Relaxed crystal structures

KSeCN (P21/c), relaxed in r2SCAN+rVV10:
{"group": "P2_1/c", "cell": {"a": 4.46, "b": 7.534, "c": 11.354, "beta": 102.86}, "sites": [["K", "4e", 0.1228, 0.2002, 0.4037], ["C", "4e", 0.3449, 0.7154, 0.381], ["N", "4e", 0.2538, 0.6673, 0.9315], ["Se", "4e", 0.4866, 0.5395, 0.3026]]}

Sr(SeCN)2 (C2/c), relaxed in r2SCAN+rVV10:
{"group": "C2/c", "cell": {"a": 10.27, "b": 6.762, "c": 8.142, "beta": 91.19}, "sites": [["Sr", "4e", 0, 0.0932, 0.25], ["N", "8f", 0.055, 0.2145, 0.9463], ["C", "8f", 0.1137, 0.3518, 0.8991], ["Se", "8f", 0.2042, 0.5569, 0.8266]]}

CuSeCN (P63mc), relaxed in r2SCAN+rVV10:
{"group": "P6_3mc", "cell": {"a": 3.977, "c": 11.188}, "sites": [["Cu", "2b", "1/3", "2/3", 0], ["N", "2b", "1/3", "2/3", 0.1679], ["C", "2b", "1/3", "2/3", 0.2718], ["Se", "2b", "1/3", "2/3", 0.4347]]}

KSeCN (R3m), relaxed in r2SCAN+rVV10:
{"group": "R3m", "cell": {"a": 6.041, "c": 9.031}, "sites": [["K", "3a", 0, 0, 0], ["N", "3a", 0, 0, 0.2981], ["C", "3a", 0, 0, 0.4279], ["Se", "3a", 0, 0, 0.6252]]}

Be(SeCN)2 (Fdd2), relaxed in r2SCAN+rVV10:
{"group": "Fdd2", "cell": {"a": 15.174, "b": 7.543, "c": 11.203}, "sites": [["Be", "8a", 0, 0, 0], ["N", "16b", 0.0932, -0.0246, 0.0701], ["C", "16b", 0.1679, -0.0171, 0.0946], ["Se", "16b", 0.2805, 0.0023, 0.1343]]}

KSeCN (P-1), relaxed in r2SCAN+rVV10:
{"group": "P-1", "cell": {"a": 4.425, "b": 7.734, "c": 6.267, "alpha": 68.42, "beta": 100.68, "gamma": 84.01}, "sites": [["K", "2i", 0.1376, 0.254, 0.8411], ["N", "2i", 0.2279, 0.8948, 0.8417], ["C", "2i", 0.3214, 0.8002, 0.7498], ["Se", "2i", 0.4852, 0.6482, 0.6265]]}

KSeCN (Pbcm), relaxed in r2SCAN+rVV10:
{"group": "Pbcm", "cell": {"a": 6.813, "b": 6.783, "c": 7.532}, "sites": [["K", "4c", 0.185, 0.25, 0], ["N", "4d", 0.8932, 0.4296, 0.25], ["C", "4d", 0.776, 0.3018, 0.25], ["Se", "4d", 0.6006, 0.1067, 0.25]]}

TlSeCN (Pbcm), relaxed in r2SCAN+rVV10:
{"group": "Pbcm", "cell": {"a": 6.874, "b": 6.934, "c": 7.474}, "sites": [["Tl", "4c", 0.2053, 0.25, 0], ["N", "4d", 0.8841, 0.4161, 0.25], ["C", "4d", 0.7678, 0.2915, 0.25], ["Se", "4d", 0.5924, 0.101, 0.25]]}
